Relaxed crystal structures

Ti4Mn3Rh (Pmmm), relaxed in r2SCAN:
{"group": "Pmmm", "cell": {"a": 3.019, "b": 4.304, "c": 8.445}, "sites": [["Ti", "1a", 0, 0, 0], ["Ti", "1c", 0, 0, 0.5], ["Ti", "2r", 0, 0.5, 0.2404], ["Mn", "1f", 0.5, 0.5, 0], ["Mn", "2s", 0.5, 0, 0.2486], ["Rh", "1h", 0.5, 0.5, 0.5]]}
